Relaxed surfaces of Tl2KScF6 (Fm-3m)

Miller indices refer to the conventional cell with roughly a = 9.0 Å. A slab's termination, or an adsorbate's site, needn't be the most stable one. Unless it was free, the lattice is the bulk crystal's, which may come from another functional.

A (111) slab (36 F, 6 K, 6 Sc and 12 Tl atoms), relaxed in r2SCAN with the first 22 atoms held:
60
Lattice="6.3637 0 0 0 11.0222 0 0 0 31.1477" pbc="T T F"
K 0 3.674 12.976
K 3.182 9.185 12.976
Tl 3.182 1.837 14.275
Tl 0 7.348 14.275
F 0 1.64 14.414
F 1.761 4.691 14.414
F 4.602 4.691 14.414
F 3.182 7.151 14.414
F 1.421 10.202 14.414
F 4.943 10.202 14.414
Sc 0 0 15.574
Sc 3.182 5.511 15.574
F 1.421 0.82 16.734
F 4.943 0.82 16.734
F 3.182 3.871 16.734
F 1.761 6.331 16.734
F 4.602 6.331 16.734
F 0 9.382 16.734
Tl 0 3.674 16.873
Tl 3.182 9.185 16.873
K 3.182 1.837 18.172
K 0 7.348 18.172
K 0 10.978 7.961
F 0 8.679 8.848
F 1.704 1.324 9.072
F 4.66 1.324 9.072
Tl 0 3.899 9.259
Tl 3.182 8.905 9.348
F 1.399 6.123 9.474
F 4.964 6.123 9.474
F 3.182 3.663 9.862
Sc 0 7.303 10.301
Sc 3.182 1.744 10.358
F 3.182 10.823 10.97
F 1.517 8.32 11.198
F 4.847 8.32 11.198
Tl 3.182 5.608 11.453
F 1.77 2.111 11.814
F 4.594 2.111 11.814
Tl 0 0.132 11.937
F 0 6.033 11.889
Tl 0 10.891 19.211
F 0 4.99 19.259
F 1.77 8.911 19.333
F 4.594 8.911 19.333
Tl 3.182 5.414 19.695
F 1.517 2.703 19.949
F 4.847 2.703 19.949
F 3.182 0.199 20.178
Sc 0 3.719 20.846
Sc 3.182 9.278 20.79
F 3.182 7.359 21.286
F 1.399 4.899 21.673
F 4.964 4.899 21.673
Tl 3.182 2.117 21.799
Tl 0 7.123 21.888
F 1.704 9.698 22.075
F 4.66 9.698 22.075
F 0 2.344 22.3
K 0 0.044 23.187

A (111) slab (18 F, 3 K, 3 Sc and 6 Tl atoms), relaxed in r2SCAN with the first 10 atoms held:
30
Lattice="6.3637 0 0 -3.1818 5.5111 0 0 0 29.8488" pbc="T T F"
Tl 0 3.674 12.976
F 1.761 1.017 13.115
F 4.602 1.017 13.115
F 3.182 3.477 13.115
Sc 3.182 1.837 14.275
F 3.182 0.197 15.435
F 1.761 2.657 15.435
F 4.602 2.657 15.435
Tl 0 0 15.574
K 0 3.674 16.873
Tl 0 0 8.067
F -1.496 2.81 8.184
F 1.496 2.81 8.184
F 0 5.401 8.184
Sc 0 3.674 9.182
Tl 3.182 1.837 9.893
F 0 2.113 10.481
F -1.352 4.455 10.481
F 1.352 4.455 10.481
K 0 0 11.643
Tl 3.182 1.837 17.625
F 0 1.709 18.592
F -1.702 4.656 18.592
F 1.702 4.656 18.592
Sc 0 0 19.719
Tl 0 3.674 20.332
F 1.407 0.812 20.886
F 4.957 0.812 20.886
F 3.182 3.887 20.886
K 3.182 1.837 22.12

A (100) slab (36 F, 6 K, 6 Sc and 12 Tl atoms), relaxed in r2SCAN with the first 28 atoms held:
60
Lattice="8.9996 0 0 0 8.9996 0 0 0 29.0594" pbc="T T F"
F 4.5 0 12.039
F 0 4.5 12.039
Tl 2.25 2.25 12.28
Tl 6.75 2.25 12.28
Tl 2.25 6.75 12.28
Tl 6.75 6.75 12.28
F 0 0 12.521
F 4.5 4.5 12.521
Sc 0 0 14.53
F 2.009 0 14.53
K 4.5 0 14.53
F 6.991 0 14.53
F 0 2.009 14.53
F 4.5 2.491 14.53
K 0 4.5 14.53
F 2.491 4.5 14.53
Sc 4.5 4.5 14.53
F 6.509 4.5 14.53
F 4.5 6.509 14.53
F 0 6.991 14.53
F 0 0 16.539
F 4.5 4.5 16.539
Tl 2.25 2.25 16.78
Tl 6.75 2.25 16.78
Tl 2.25 6.75 16.78
Tl 6.75 6.75 16.78
F 4.5 0 17.02
F 0 4.5 17.02
F 5.033 0 8.086
F 8.466 4.5 8.086
Tl 6.75 2.25 8.297
Tl 6.75 6.75 8.297
K 0.224 0 9.979
Sc 4.638 0 10.029
K 4.276 4.5 9.979
Sc 8.861 4.5 10.029
F 2.666 0 10.078
F 4.838 2.031 10.075
F 8.662 2.468 10.075
F 1.834 4.5 10.078
F 8.662 6.531 10.075
F 4.838 6.968 10.075
F 6.703 0 10.19
F 6.797 4.5 10.19
F 6.703 0 18.87
F 6.797 4.5 18.87
F 2.666 0 18.981
Sc 4.638 0 19.031
F 4.838 2.031 18.984
F 8.662 2.468 18.984
F 1.834 4.5 18.981
Sc 8.861 4.5 19.031
F 8.662 6.531 18.984
F 4.838 6.968 18.984
K 0.224 0 19.08
K 4.276 4.5 19.08
Tl 6.75 2.25 20.763
Tl 6.75 6.75 20.763
F 5.033 0 20.974
F 8.466 4.5 20.974

A (210) slab (36 F, 6 K, 6 Sc and 12 Tl atoms), relaxed in r2SCAN with the first 24 atoms held:
60
Lattice="8.9996 0 0 -4.4998 10.0618 0 0 0 29.2157" pbc="T T F"
F 4.5 7.834 12.488
Tl 2.25 3.019 12.595
Tl 6.75 3.019 12.595
F 0 8.265 12.703
F 4.5 5.139 13.386
K 0 0 13.602
F 2.491 0 13.602
Sc 4.5 0 13.602
F 6.509 0 13.602
F 0 4.923 13.817
F 4.5 1.797 14.5
Tl -2.25 7.043 14.608
Tl 2.25 7.043 14.608
F 0 2.228 14.716
F 0 9.163 15.399
Sc 0 4.025 15.614
F 2.009 4.025 15.614
K 4.5 4.025 15.614
F 6.991 4.025 15.614
F 4.5 8.948 15.829
F 0 5.822 16.513
Tl 2.25 1.006 16.62
Tl 6.75 1.006 16.62
F 4.5 6.253 16.728
F 0.301 3.058 7.991
Tl 2.313 4.544 8.862
F 0.237 0.057 9.022
K 4.932 1.937 9.532
F 2.387 2.045 9.455
Sc 0.316 1.958 9.594
F 4.765 7.114 9.912
F 7.38 1.94 10.107
Tl 3.012 8.805 10.352
F 0.595 3.75 10.607
F 4.591 4.187 10.662
Tl -2.213 9.234 10.873
F 2.606 6.048 11.326
F 0.722 1.111 11.447
K 0.058 6.056 11.529
Sc 4.629 5.986 11.573
F 4.398 0.925 11.783
F -2.399 5.976 11.901
F 2.399 8.111 17.314
F 0.101 3.1 17.433
Sc 4.37 8.101 17.643
K -0.058 8.03 17.687
F 3.778 2.913 17.769
F -2.606 8.039 17.89
Tl 2.213 4.853 18.343
F 3.904 0.275 18.609
F 4.408 9.9 18.553
Tl 5.987 5.282 18.863
F 6.119 2.085 19.108
F 4.235 6.973 19.303
Sc 4.183 2.067 19.621
K -0.433 2.088 19.684
F 2.112 1.98 19.761
F 4.262 3.968 20.194
Tl -2.313 9.543 20.354
F 4.199 0.966 21.224

A (110) slab (24 F, 4 K, 4 Sc and 8 Tl atoms), relaxed in r2SCAN with the first 16 atoms held:
40
Lattice="6.3637 0 0 0 8.9996 0 0 0 27.9467" pbc="T T F"
K 0 0 12.382
Tl 3.182 2.25 12.382
F 0 2.491 12.382
Sc 0 4.5 12.382
F 0 6.509 12.382
Tl 3.182 6.75 12.382
F 1.421 4.5 13.803
F 4.943 4.5 13.803
F 1.761 0 14.144
F 4.602 0 14.144
Sc 3.182 0 15.564
F 3.182 2.009 15.564
Tl 0 2.25 15.564
K 3.182 4.5 15.564
Tl 0 6.75 15.564
F 3.182 6.991 15.564
F 1.539 0 7.999
F 4.824 0 7.999
Sc 3.182 0 9.142
Tl 0 1.803 9.25
K 3.182 4.5 9.16
Tl 0 7.197 9.25
F 3.182 2.003 9.278
F 3.182 6.997 9.278
F 1.754 0 10.625
F 4.609 0 10.625
F 1.48 4.5 10.994
F 4.884 4.5 10.994
F 1.702 0 16.953
F 4.661 0 16.953
F 1.427 4.5 17.321
F 4.936 4.5 17.321
F 0 2.497 18.669
Tl 3.182 2.697 18.697
Tl 3.182 6.303 18.697
F 0 6.502 18.669
K 0 0 18.787
Sc 0 4.5 18.805
F 1.643 4.5 19.948
F 4.721 4.5 19.948
